Relaxed structures from a DFT study of interstitial Si at the C core of the basal 90° Shockley partial in SiC (P63mc)

They can include metastable forms and reference structures, such as a clean host or a free molecule. Learned potentials proposed many of the starting structures, and made any amorphous part.

The defect in the dipole's cell (C448Si449, charge +1, net moment 1 μB), relaxed in r2SCAN:
897
Lattice="19.5527 -20.1928 -1.5565 17.7566 20.1928 1.5522 0 0 12.3107" pbc="T T T"
C 17.575 -17.963 -0.019
Si 19.366 -17.34 -0.017
C 19.457 -15.448 -0.014
Si 15.941 -14.791 -0.012
Si 21.246 -14.825 -0.016
C 15.973 -12.9 -0.011
C 21.287 -12.924 -0.014
Si 14.209 -12.27 -0.01
Si 19.515 -12.288 -0.012
Si 24.858 -12.314 -0.018
C 14.206 -10.395 -0.01
C 19.523 -10.396 -0.011
C 24.868 -10.403 -0.012
Si 12.431 -9.785 -0.008
Si 17.745 -9.763 -0.01
Si 23.086 -9.759 -0.011
Si 28.434 -9.76 -0.012
C 12.411 -7.907 -0.009
C 17.721 -7.869 -0.009
C 23.077 -7.849 -0.009
C 28.44 -7.833 -0.007
Si 8.884 -7.362 -0.017
Si 14.17 -7.271 -0.008
Si 19.492 -7.241 -0.009
Si 24.858 -7.201 -0.007
Si 30.231 -7.204 -0.015
C 8.884 -5.509 -0.028
C 14.125 -5.388 -0.006
C 19.438 -5.35 -0.007
C 24.829 -5.289 -0.003
C 30.254 -5.288 -0.02
Si 5.384 -4.849 -0.002
Si 10.628 -4.844 -0.015
Si 15.875 -4.741 -0.005
Si 21.204 -4.708 -0.009
Si 32.072 -4.688 -0.012
Si 26.617 -4.62 0.032
C 5.456 -2.968 0.009
C 10.6 -2.968 -0.016
C 15.773 -2.848 -0.001
C 21.091 -2.812 -0.012
C 32.152 -2.783 -0.018
Si 8.849 -2.415 -0.036
Si 3.765 -2.253 0.012
Si 13.992 -2.236 0.005
Si 19.274 -2.197 -0.007
Si 24.645 -2.118 0.012
Si 30.366 -2.106 -0.03
C 4.068 -0.363 0.046
C 13.813 -0.347 0.027
C 19.07 -0.312 -0.005
C 35.994 -0.305 -0.009
C 26.563 -2.685 0.091
Si 5.99 0.193 0.067
Si 12.039 0.278 0.057
Si 27.173 0.538 0.369
Si 25.085 0.534 1.403
C 20.228 -17.982 1.52
C 22.124 -15.47 1.522
C 16.809 -15.429 1.525
Si 23.925 -14.857 1.516
Si 18.587 -14.807 1.524
C 13.33 -12.878 1.529
C 18.626 -12.911 1.526
C 23.959 -12.946 1.521
Si 16.859 -12.278 1.527
Si 22.182 -12.299 1.525
C 11.552 -10.406 1.531
C 16.861 -10.394 1.528
C 22.194 -10.398 1.528
C 27.542 -10.411 1.527
Si 9.776 -9.81 1.532
Si 15.086 -9.77 1.529
Si 20.411 -9.763 1.529
Si 25.761 -9.758 1.527
C 9.765 -7.943 1.526
C 15.062 -7.884 1.528
C 20.392 -7.863 1.53
C 25.761 -7.836 1.531
Si 11.524 -7.31 1.53
Si 16.826 -7.252 1.53
Si 22.169 -7.228 1.53
Si 27.547 -7.19 1.537
C 6.235 -5.487 1.532
C 11.495 -5.437 1.53
C 16.772 -5.366 1.532
C 22.12 -5.333 1.532
C 27.554 -5.27 1.547
Si 8.005 -4.92 1.505
Si 13.235 -4.77 1.532
Si 18.529 -4.725 1.532
Si 23.893 -4.678 1.534
Si 29.379 -4.656 1.533
C 8.022 -3.092 1.467
C 2.864 -2.881 1.54
C 13.149 -2.876 1.539
C 18.416 -2.831 1.533
C 23.778 -2.784 1.536
C 29.449 -2.759 1.532
Si 11.374 -2.28 1.535
Si 16.618 -2.212 1.54
Si 21.944 -2.177 1.532
Si 33.103 -2.172 1.524
C 1.334 -0.322 1.536
C 21.702 -0.294 1.529
C 33.346 -0.279 1.496
Si 9.321 0.234 1.485
Si 3.149 0.292 1.543
Si 19.908 0.328 1.539
Si 35.143 0.338 1.517
Si 29.921 0.396 1.523
C 8.987 2.116 1.516
C 3.366 2.183 1.535
C 19.738 2.221 1.541
Si 5.205 2.773 1.527
Si 10.781 2.78 1.545
Si 16.181 2.83 1.548
Si 21.482 2.864 1.54
Si 31.857 2.897 1.542
C 5.265 4.678 1.529
C 10.707 4.675 1.541
C 16.087 4.719 1.545
C 21.407 4.748 1.546
C 31.924 4.784 1.543
Si 7.069 5.306 1.519
Si 12.491 5.332 1.544
Si 17.856 5.359 1.545
Si 28.431 5.46 1.549
C 7.085 7.226 1.533
C 12.455 7.238 1.542
C 17.808 7.253 1.545
C 23.124 7.28 1.55
C 28.431 7.326 1.545
Si 10.664 7.864 1.544
Si 16.024 7.876 1.546
Si 21.347 7.882 1.546
C 10.662 9.777 1.546
C 16.01 9.768 1.547
C 21.328 9.759 1.545
C 26.646 9.778 1.544
Si 14.232 10.409 1.548
Si 19.556 10.39 1.545
Si 24.868 10.376 1.545
C 24.863 12.246 1.541
C 14.247 12.312 1.549
C 19.562 12.279 1.546
Si 16.034 12.93 1.548
Si 21.335 12.882 1.546
C 16.084 14.823 1.548
C 21.369 14.763 1.547
Si 17.876 15.444 1.549
Si 16.238 17.993 1.549
Si 6.339 -2.391 1.559
Si 27.658 -2.093 1.607
C 11.145 -0.386 1.572
C 16.412 -0.325 1.556
Si 14.603 0.297 1.58
C 14.411 2.19 1.557
C 30.084 2.291 1.558
C 24.918 2.386 1.551
Si 26.668 2.992 1.602
C 26.672 4.848 1.574
Si 23.156 5.401 1.552
Si 26.656 7.915 1.552
C 17.985 17.34 1.552
C 28.153 -0.239 1.738
C 6.726 -0.556 1.78
C 8.213 -0.565 2.646
Si 8.776 -2.377 2.977
Si 24.686 -2.122 3.044
C 24.419 -0.239 3
C 30.812 -0.248 3.013
Si 22.566 0.358 3.047
Si 32.553 0.363 3.049
Si 7.937 2.741 3.02
C 7.959 4.652 3.049
C 17.573 -17.964 3.06
Si 19.364 -17.341 3.061
C 19.456 -15.449 3.063
Si 15.952 -14.779 3.066
Si 21.245 -14.825 3.063
C 15.98 -12.893 3.067
C 21.287 -12.924 3.064
Si 14.212 -12.272 3.069
Si 19.514 -12.288 3.066
Si 24.857 -12.316 3.062
C 14.208 -10.397 3.069
C 19.522 -10.396 3.068
C 24.868 -10.404 3.066
Si 12.433 -9.788 3.067
Si 17.744 -9.765 3.068
Si 23.086 -9.76 3.067
Si 28.433 -9.762 3.069
C 12.415 -7.914 3.063
C 17.72 -7.871 3.069
C 23.077 -7.849 3.069
C 28.44 -7.834 3.076
Si 8.88 -7.354 3.064
Si 14.172 -7.276 3.065
Si 19.491 -7.242 3.069
Si 24.859 -7.203 3.07
Si 30.231 -7.205 3.077
C 8.872 -5.496 3.054
C 14.128 -5.396 3.065
C 19.435 -5.352 3.071
C 24.831 -5.293 3.07
C 30.256 -5.289 3.084
Si 5.385 -4.839 3.076
Si 10.607 -4.828 3.06
Si 15.874 -4.741 3.07
Si 21.202 -4.71 3.07
Si 32.078 -4.696 3.074
Si 26.62 -4.623 3.076
C 5.457 -2.961 3.09
C 10.554 -2.929 3.066
C 15.769 -2.847 3.074
C 21.084 -2.817 3.07
C 32.172 -2.802 3.076
C 26.571 -2.69 3.079
Si 3.751 -2.259 3.08
Si 13.98 -2.241 3.081
Si 19.271 -2.199 3.073
Si 30.404 -2.11 3.069
C 3.941 -0.359 3.096
C 13.716 -0.356 3.128
C 19.06 -0.314 3.071
C 35.979 -0.302 3.062
Si 5.733 0.232 3.134
Si 0.476 0.32 3.071
Si 17.266 0.315 3.083
C 6.068 2.123 3.068
C 11.685 2.131 3.101
C 17.09 2.208 3.082
C 22.365 2.245 3.08
C 32.709 2.258 3.074
C 27.53 2.379 3.148
Si 2.486 2.829 3.076
Si 13.477 2.795 3.095
Si 18.844 2.845 3.079
Si 24.08 2.928 3.101
Si 34.483 2.874 3.072
Si 29.28 3.001 3.093
C 13.393 4.69 3.084
C 18.755 4.731 3.082
C 24.039 4.8 3.102
C 29.305 4.854 3.083
Si 9.768 5.289 3.075
Si 15.174 5.343 3.084
Si 20.513 5.372 3.084
Si 25.79 5.444 3.108
Si 31.074 5.44 3.082
C 9.765 7.212 3.08
C 15.131 7.244 3.084
C 20.47 7.26 3.085
C 25.775 7.311 3.094
Si 7.982 7.864 3.077
Si 13.342 7.868 3.085
Si 18.691 7.877 3.084
Si 23.999 7.899 3.088
Si 29.315 7.921 3.085
C 13.335 9.771 3.086
C 18.673 9.763 3.084
C 23.984 9.766 3.084
Si 11.555 10.423 3.085
Si 16.899 10.4 3.085
Si 22.209 10.379 3.084
C 11.565 12.345 3.087
C 16.912 12.297 3.086
C 22.207 12.256 3.084
Si 23.979 12.844 3.083
Si 18.691 12.912 3.085
Si 13.361 12.954 3.085
C 18.738 14.801 3.086
C 13.402 14.852 3.085
Si 20.519 15.416 3.087
Si 15.209 15.467 3.086
C 15.312 17.364 3.084
Si 18.889 17.974 3.089
Si 11.85 0.233 3.173
Si 27.875 0.566 3.442
Si 8.262 0.213 4.363
Si 29.967 0.543 4.472
C 8.779 2.079 4.542
C 20.224 -17.982 4.601
Si 22.031 -17.361 4.603
C 22.123 -15.469 4.603
C 16.807 -15.433 4.604
Si 23.924 -14.854 4.602
Si 18.587 -14.81 4.605
C 13.327 -12.885 4.608
C 18.626 -12.913 4.605
C 23.959 -12.945 4.603
Si 16.86 -12.279 4.607
Si 22.182 -12.299 4.604
C 11.553 -10.406 4.607
C 16.862 -10.394 4.608
C 22.194 -10.399 4.606
C 27.54 -10.415 4.606
Si 9.776 -9.812 4.607
Si 15.086 -9.769 4.607
Si 20.412 -9.763 4.606
Si 25.761 -9.759 4.606
C 9.766 -7.948 4.599
C 15.061 -7.884 4.607
C 20.394 -7.862 4.608
C 25.76 -7.835 4.609
Si 11.527 -7.32 4.597
Si 16.825 -7.253 4.608
Si 22.171 -7.226 4.608
Si 27.542 -7.181 4.615
C 6.243 -5.478 4.605
C 11.502 -5.451 4.591
C 16.771 -5.367 4.609
C 22.127 -5.328 4.608
C 27.531 -5.247 4.626
Si 8.004 -4.882 4.583
Si 13.246 -4.793 4.606
Si 18.528 -4.726 4.609
Si 23.905 -4.672 4.607
Si 29.334 -4.605 4.609
C 8.026 -3.019 4.553
C 2.851 -2.879 4.612
C 13.179 -2.91 4.612
C 18.414 -2.832 4.611
C 23.813 -2.769 4.598
C 29.331 -2.631 4.605
Si 11.414 -2.364 4.626
Si 6.335 -2.314 4.619
Si 16.617 -2.214 4.614
Si 21.957 -2.175 4.601
Si 33.113 -2.173 4.606
C 1.306 -0.322 4.617
C 16.419 -0.327 4.619
C 21.707 -0.295 4.577
C 33.348 -0.281 4.602
Si 3.102 0.297 4.627
Si 14.612 0.294 4.631
Si 19.912 0.328 4.596
Si 35.142 0.338 4.608
Si 25.125 0.385 4.599
C 3.352 2.185 4.62
C 14.418 2.186 4.622
C 19.737 2.22 4.614
C 24.965 2.284 4.633
C 30.143 2.393 4.621
Si 10.691 2.689 4.611
Si 5.185 2.791 4.616
Si 16.184 2.83 4.619
Si 21.477 2.864 4.616
Si 31.892 2.94 4.616
C 10.662 4.62 4.618
C 5.256 4.688 4.615
C 16.087 4.718 4.62
C 21.405 4.75 4.621
C 31.944 4.812 4.618
Si 7.064 5.3 4.604
Si 12.464 5.302 4.619
Si 17.855 5.359 4.62
Si 23.151 5.414 4.628
Si 28.432 5.449 4.632
C 7.084 7.221 4.614
C 12.442 7.219 4.621
C 17.807 7.252 4.622
C 23.121 7.288 4.627
C 28.431 7.318 4.626
Si 10.659 7.859 4.62
Si 16.023 7.874 4.621
Si 21.345 7.886 4.624
Si 26.657 7.912 4.63
C 10.66 9.774 4.622
C 16.009 9.767 4.622
C 21.327 9.761 4.623
C 26.646 9.773 4.623
Si 14.231 10.408 4.623
Si 19.556 10.392 4.623
Si 24.869 10.375 4.623
C 24.864 12.243 4.62
C 14.246 12.313 4.624
C 19.563 12.28 4.624
Si 16.033 12.93 4.624
Si 21.336 12.885 4.623
C 16.082 14.823 4.624
C 21.369 14.765 4.624
Si 17.873 15.446 4.624
C 17.979 17.344 4.624
Si 16.231 17.994 4.623
Si 27.379 -2.066 4.673
C 6.512 -0.415 4.694
Si 26.675 2.973 4.676
C 26.669 4.835 4.65
C 11.035 -0.53 4.802
C 26.898 -0.234 4.799
C 9.51 -0.549 5.467
Si 8.968 -2.382 5.997
C 17.576 -17.965 6.139
Si 19.367 -17.344 6.143
C 19.458 -15.451 6.144
Si 15.942 -14.792 6.143
Si 21.247 -14.827 6.145
C 15.974 -12.902 6.144
C 21.287 -12.925 6.144
Si 14.21 -12.271 6.145
Si 19.515 -12.289 6.144
Si 24.86 -12.32 6.143
C 14.207 -10.396 6.146
C 19.523 -10.396 6.145
C 24.869 -10.408 6.145
Si 12.432 -9.788 6.145
Si 17.745 -9.764 6.146
Si 23.087 -9.761 6.145
Si 28.434 -9.762 6.144
C 12.412 -7.912 6.142
C 17.721 -7.87 6.146
C 23.077 -7.85 6.147
C 28.44 -7.834 6.149
Si 8.88 -7.36 6.133
Si 14.172 -7.277 6.147
Si 19.492 -7.241 6.147
Si 24.858 -7.202 6.148
Si 30.231 -7.205 6.14
C 8.883 -5.505 6.114
C 14.128 -5.398 6.15
C 19.438 -5.351 6.147
C 30.254 -5.289 6.135
Si 10.639 -4.887 6.146
Si 5.378 -4.838 6.131
Si 15.876 -4.745 6.149
Si 21.204 -4.708 6.146
Si 32.072 -4.688 6.143
C 5.437 -2.955 6.125
C 21.092 -2.813 6.142
C 32.153 -2.783 6.137
Si 3.733 -2.253 6.149
Si 19.276 -2.198 6.146
Si 30.367 -2.106 6.126
C 19.079 -0.312 6.144
C 24.241 -0.264 6.103
C 35.984 -0.305 6.141
C 30.635 -0.215 6.078
Si 22.5 0.349 6.128
Si 32.488 0.373 6.122
C 11.706 2.122 6.143
Si 7.936 2.726 6.113
Si 13.49 2.803 6.149
C 7.96 4.64 6.144
C 24.829 -5.29 6.153
Si 26.617 -4.62 6.187
C 10.645 -3.051 6.155
C 15.776 -2.852 6.154
C 26.563 -2.686 6.246
Si 13.993 -2.249 6.156
Si 24.645 -2.118 6.167
C 3.922 -0.353 6.176
C 13.795 -0.359 6.174
Si 11.998 0.227 6.202
Si 0.461 0.321 6.152
Si 5.719 0.257 6.17
Si 17.276 0.315 6.151
C 6.064 2.136 6.172
C 17.092 2.208 6.155
C 22.356 2.244 6.151
C 32.698 2.258 6.153
C 27.519 2.355 6.227
Si 18.847 2.844 6.155
Si 24.075 2.933 6.155
Si 29.272 2.949 6.175
Si 34.48 2.869 6.154
C 13.396 4.694 6.156
C 18.756 4.731 6.158
C 24.036 4.802 6.16
C 29.298 4.823 6.169
Si 9.767 5.287 6.152
Si 15.177 5.345 6.156
Si 20.514 5.372 6.161
Si 25.79 5.442 6.182
Si 31.068 5.428 6.16
C 9.765 7.211 6.157
C 15.132 7.245 6.159
C 20.471 7.26 6.162
C 25.775 7.309 6.171
Si 7.982 7.859 6.158
Si 13.343 7.867 6.157
Si 18.691 7.878 6.161
Si 23.999 7.898 6.166
Si 29.315 7.922 6.162
C 13.337 9.769 6.159
C 18.673 9.763 6.161
C 23.984 9.765 6.162
Si 11.557 10.418 6.161
Si 16.899 10.4 6.161
Si 22.21 10.381 6.161
C 11.571 12.333 6.164
C 16.911 12.297 6.162
C 22.21 12.261 6.161
Si 23.984 12.85 6.158
Si 18.689 12.913 6.162
Si 13.363 12.951 6.164
C 13.407 14.849 6.166
C 18.734 14.802 6.162
Si 20.513 15.417 6.161
Si 15.211 15.466 6.164
C 15.318 17.363 6.164
Si 18.877 17.974 6.164
Si 27.173 0.538 6.524
Si 9.407 0.239 7.213
Si 8.011 -4.887 7.625
C 8.045 -3.006 7.56
Si 6.303 -2.396 7.647
Si 25.085 0.534 7.559
C 9.006 2.102 7.583
C 20.228 -17.985 7.686
C 22.125 -15.473 7.686
C 16.808 -15.43 7.681
Si 23.927 -14.862 7.685
Si 18.586 -14.808 7.681
C 23.959 -12.95 7.683
C 13.33 -12.878 7.685
C 18.626 -12.912 7.682
Si 16.859 -12.278 7.682
Si 22.183 -12.3 7.683
C 11.552 -10.405 7.687
C 16.861 -10.394 7.684
C 22.194 -10.4 7.684
C 27.542 -10.412 7.683
Si 9.775 -9.809 7.686
Si 15.086 -9.771 7.685
Si 20.411 -9.764 7.684
Si 25.763 -9.759 7.683
C 9.764 -7.942 7.678
C 15.062 -7.885 7.686
C 20.392 -7.864 7.686
C 25.762 -7.837 7.686
Si 11.531 -7.327 7.687
Si 16.826 -7.253 7.686
Si 22.169 -7.229 7.686
Si 27.547 -7.189 7.692
C 6.243 -5.469 7.67
C 11.508 -5.463 7.691
C 16.773 -5.367 7.688
C 22.12 -5.334 7.687
C 27.554 -5.27 7.703
Si 13.242 -4.78 7.688
Si 18.531 -4.726 7.687
Si 23.893 -4.679 7.689
Si 29.379 -4.656 7.688
C 2.849 -2.884 7.687
C 13.163 -2.884 7.697
C 18.421 -2.833 7.686
C 23.779 -2.784 7.691
C 29.449 -2.759 7.688
Si 11.391 -2.307 7.684
Si 16.625 -2.213 7.69
Si 21.945 -2.177 7.687
Si 33.103 -2.172 7.681
C 6.452 -0.493 7.7
C 11.129 -0.414 7.74
C 1.287 -0.323 7.694
C 16.439 -0.326 7.691
C 21.704 -0.294 7.684
C 33.348 -0.28 7.654
Si 3.07 0.298 7.696
Si 14.645 0.3 7.698
Si 19.91 0.328 7.692
Si 35.145 0.337 7.676
Si 29.923 0.396 7.679
C 3.346 2.184 7.704
C 14.422 2.192 7.689
C 19.739 2.22 7.695
C 30.085 2.29 7.713
C 24.918 2.386 7.707
Si 5.184 2.789 7.704
Si 10.795 2.783 7.673
Si 16.187 2.834 7.692
Si 21.482 2.864 7.694
Si 31.859 2.897 7.698
C 5.258 4.685 7.701
C 10.708 4.675 7.689
C 16.09 4.722 7.695
C 21.407 4.748 7.701
C 26.671 4.848 7.73
C 31.924 4.783 7.698
Si 7.071 5.284 7.693
Si 12.493 5.333 7.695
Si 17.858 5.361 7.696
Si 23.157 5.401 7.708
Si 28.432 5.46 7.704
C 7.088 7.212 7.698
C 12.455 7.238 7.699
C 17.809 7.254 7.698
C 23.124 7.28 7.705
C 28.431 7.326 7.7
Si 10.663 7.861 7.696
Si 16.025 7.877 7.697
Si 21.348 7.883 7.701
Si 26.656 7.913 7.707
C 10.661 9.775 7.7
C 16.01 9.769 7.699
C 21.329 9.761 7.7
C 26.646 9.775 7.7
Si 14.232 10.409 7.698
Si 19.556 10.391 7.7
Si 24.869 10.375 7.7
C 24.864 12.243 7.696
C 14.247 12.312 7.702
C 19.563 12.281 7.7
Si 16.033 12.93 7.701
Si 21.335 12.885 7.698
C 16.081 14.823 7.703
C 21.366 14.766 7.698
Si 17.872 15.445 7.702
C 17.978 17.341 7.704
Si 16.232 17.993 7.702
Si 27.658 -2.093 7.762
Si 26.668 2.992 7.757
C 28.154 -0.239 7.893
C 7.854 -0.299 8.066
C 17.571 -17.963 9.219
Si 19.363 -17.341 9.222
C 19.454 -15.449 9.22
Si 15.951 -14.778 9.221
Si 21.244 -14.826 9.221
C 15.979 -12.893 9.222
C 21.285 -12.924 9.221
Si 14.211 -12.272 9.225
Si 19.513 -12.288 9.222
Si 24.863 -12.321 9.218
C 14.208 -10.397 9.225
C 19.522 -10.396 9.223
C 24.871 -10.408 9.222
Si 12.434 -9.789 9.226
Si 17.744 -9.764 9.224
Si 23.088 -9.762 9.222
Si 28.435 -9.759 9.223
C 12.416 -7.916 9.225
C 17.72 -7.871 9.225
C 23.078 -7.85 9.224
C 28.44 -7.832 9.231
Si 8.879 -7.347 9.21
Si 14.173 -7.274 9.225
Si 19.491 -7.242 9.225
Si 24.859 -7.203 9.225
Si 30.231 -7.204 9.232
C 8.872 -5.475 9.195
C 14.129 -5.391 9.226
C 19.436 -5.352 9.226
C 24.831 -5.293 9.225
C 30.257 -5.289 9.24
Si 5.38 -4.854 9.211
Si 10.633 -4.856 9.221
Si 15.878 -4.741 9.227
Si 21.202 -4.71 9.225
Si 32.079 -4.696 9.23
Si 26.62 -4.623 9.231
C 5.447 -2.977 9.201
C 10.599 -2.962 9.228
C 15.779 -2.847 9.229
C 21.085 -2.817 9.225
C 32.173 -2.802 9.233
C 26.571 -2.69 9.234
Si 8.832 -2.556 9.16
Si 3.731 -2.269 9.224
Si 13.998 -2.233 9.23
Si 19.272 -2.199 9.228
Si 24.685 -2.122 9.199
Si 30.405 -2.111 9.225
C 3.863 -0.369 9.237
C 13.807 -0.343 9.228
C 19.062 -0.315 9.225
C 35.979 -0.304 9.229
C 24.417 -0.239 9.156
C 30.813 -0.248 9.17
Si 5.61 0.226 9.23
Si 0.475 0.318 9.246
Si 12.01 0.279 9.226
Si 17.271 0.316 9.233
Si 22.564 0.358 9.203
Si 32.555 0.363 9.206
C 6.087 2.09 9.229
C 11.736 2.173 9.222
C 17.089 2.209 9.233
C 22.364 2.245 9.236
C 32.709 2.257 9.23
Si 8.023 2.641 9.189
Si 2.485 2.824 9.248
Si 13.515 2.822 9.23
Si 18.844 2.846 9.232
Si 34.483 2.873 9.229
Si 29.28 3.001 9.248
C 7.99 4.593 9.217
C 13.415 4.712 9.234
C 18.755 4.732 9.235
C 29.305 4.854 9.239
Si 9.785 5.294 9.227
Si 15.189 5.355 9.235
Si 20.514 5.373 9.238
Si 31.074 5.44 9.237
C 9.768 7.215 9.234
C 15.139 7.252 9.237
C 20.47 7.261 9.239
C 25.775 7.311 9.25
Si 7.985 7.861 9.234
Si 13.351 7.88 9.235
Si 18.692 7.878 9.238
Si 23.999 7.899 9.244
Si 29.315 7.922 9.24
C 13.338 9.779 9.238
C 18.672 9.764 9.238
C 23.984 9.767 9.239
Si 11.556 10.425 9.238
Si 16.899 10.401 9.238
Si 22.21 10.382 9.239
C 11.565 12.346 9.242
C 16.911 12.297 9.24
C 22.21 12.263 9.237
Si 18.689 12.912 9.239
Si 23.984 12.852 9.231
Si 13.362 12.954 9.24
C 18.734 14.801 9.24
C 13.402 14.853 9.24
Si 20.513 15.413 9.237
Si 15.209 15.467 9.242
C 15.313 17.365 9.242
Si 18.873 17.973 9.243
C 27.53 2.379 9.303
Si 24.08 2.928 9.257
C 24.039 4.8 9.257
Si 25.79 5.444 9.264
Si 27.875 0.566 9.597
Si 8.043 -0.469 9.793
Si 29.966 0.543 10.627
C 8.005 -3.064 10.745
C 6.461 -0.55 10.699
C 21.703 -0.294 10.734
C 20.23 -17.981 10.757
C 22.125 -15.47 10.756
C 16.805 -15.431 10.759
Si 23.928 -14.861 10.752
Si 18.584 -14.808 10.76
C 13.326 -12.884 10.763
C 18.625 -12.911 10.761
C 23.96 -12.949 10.755
Si 16.859 -12.277 10.762
Si 22.183 -12.3 10.758
C 11.552 -10.404 10.764
C 16.861 -10.393 10.763
C 22.194 -10.399 10.761
C 27.542 -10.412 10.758
Si 9.775 -9.808 10.761
Si 15.086 -9.768 10.763
Si 20.412 -9.763 10.761
Si 25.762 -9.757 10.761
C 9.764 -7.94 10.751
C 15.061 -7.882 10.764
C 20.394 -7.861 10.763
C 25.76 -7.834 10.764
Si 11.528 -7.316 10.76
Si 16.826 -7.252 10.764
Si 22.172 -7.226 10.763
Si 27.542 -7.18 10.77
C 6.233 -5.48 10.757
C 11.504 -5.444 10.759
C 16.771 -5.365 10.766
C 22.127 -5.328 10.764
C 27.531 -5.246 10.782
Si 8.002 -4.922 10.753
Si 13.245 -4.772 10.764
Si 18.529 -4.725 10.766
Si 23.904 -4.671 10.762
Si 29.334 -4.605 10.765
C 2.868 -2.881 10.777
C 13.168 -2.879 10.768
C 18.416 -2.832 10.767
C 23.812 -2.768 10.754
C 29.331 -2.631 10.76
Si 6.281 -2.41 10.76
Si 11.404 -2.287 10.772
Si 16.621 -2.212 10.771
Si 21.956 -2.174 10.757
Si 33.114 -2.173 10.763
Si 27.379 -2.065 10.828
C 11.309 -0.387 10.792
C 1.332 -0.325 10.795
C 16.428 -0.325 10.774
C 33.349 -0.281 10.761
Si 3.145 0.287 10.82
Si 14.631 0.303 10.781
Si 19.907 0.328 10.755
Si 35.143 0.338 10.771
Si 25.124 0.385 10.755
C 3.376 2.175 10.786
C 9.052 2.164 10.773
C 14.424 2.196 10.776
C 19.733 2.22 10.771
C 24.965 2.284 10.788
C 30.142 2.393 10.776
Si 5.224 2.759 10.783
Si 10.835 2.836 10.767
Si 16.189 2.835 10.775
Si 21.475 2.864 10.772
Si 31.891 2.94 10.771
Si 26.674 2.974 10.831
C 5.273 4.666 10.776
C 10.728 4.707 10.77
C 16.093 4.724 10.775
C 21.404 4.75 10.777
C 26.669 4.835 10.806
C 31.943 4.813 10.774
Si 7.085 5.274 10.76
Si 12.509 5.351 10.773
Si 17.86 5.361 10.776
Si 23.15 5.414 10.784
Si 28.431 5.45 10.788
C 7.092 7.207 10.768
C 12.462 7.25 10.776
C 17.81 7.254 10.777
C 23.12 7.289 10.782
C 28.431 7.319 10.781
Si 10.667 7.866 10.774
Si 16.027 7.88 10.777
Si 21.345 7.886 10.779
Si 26.656 7.913 10.786
C 10.662 9.778 10.777
C 16.01 9.771 10.778
C 21.327 9.762 10.777
C 26.646 9.776 10.778
Si 14.233 10.412 10.778
Si 19.555 10.391 10.778
Si 24.869 10.378 10.777
C 14.247 12.316 10.779
C 19.561 12.28 10.778
C 24.864 12.251 10.772
Si 16.033 12.931 10.779
Si 21.333 12.882 10.777
C 16.083 14.824 10.78
C 21.365 14.762 10.776
Si 17.875 15.446 10.781
C 17.983 17.344 10.786
Si 16.233 17.993 10.784
Si 9.633 0.355 10.919
C 26.898 -0.233 10.954
C 30.633 -0.215 12.233
C 8.896 -0.577 12.264
C 24.24 -0.263 12.259
Si 0.478 0.321 12.318
Si 17.263 0.316 12.318
Si 22.499 0.349 12.284
Si 32.485 0.374 12.277
C 6.163 2.097 12.315
C 11.737 2.171 12.319
C 17.086 2.208 12.317
C 22.355 2.244 12.307
C 32.696 2.259 12.308
Si 8.032 2.716 12.303
Si 2.487 2.828 12.315
Si 13.515 2.822 12.32
Si 18.843 2.843 12.314
Si 24.074 2.933 12.31
Si 29.271 2.95 12.33
Si 34.477 2.871 12.31
C 7.992 4.637 12.301
C 13.413 4.712 12.315
C 18.755 4.73 12.316
C 24.036 4.802 12.315
C 29.298 4.823 12.325
Si 9.789 5.307 12.311
Si 15.188 5.354 12.316
Si 20.514 5.371 12.317
Si 25.79 5.442 12.338
Si 31.067 5.429 12.315
C 9.771 7.223 12.314
C 15.139 7.251 12.316
C 20.47 7.26 12.318
C 25.775 7.31 12.326
Si 7.985 7.863 12.308
Si 13.352 7.879 12.317
Si 18.691 7.878 12.317
Si 23.998 7.899 12.321
Si 29.315 7.923 12.318
C 13.339 9.777 12.318
C 18.672 9.763 12.317
C 23.984 9.767 12.316
Si 11.558 10.42 12.318
Si 16.899 10.401 12.318
Si 22.209 10.38 12.317
C 11.571 12.335 12.32
C 16.911 12.297 12.318
C 22.207 12.258 12.316
Si 23.979 12.845 12.313
Si 18.69 12.912 12.318
Si 13.364 12.951 12.321
C 13.408 14.849 12.323
C 18.738 14.802 12.319
Si 20.52 15.414 12.321
Si 15.212 15.466 12.321
C 15.32 17.363 12.323
Si 18.888 17.972 12.329
C 27.519 2.355 12.382
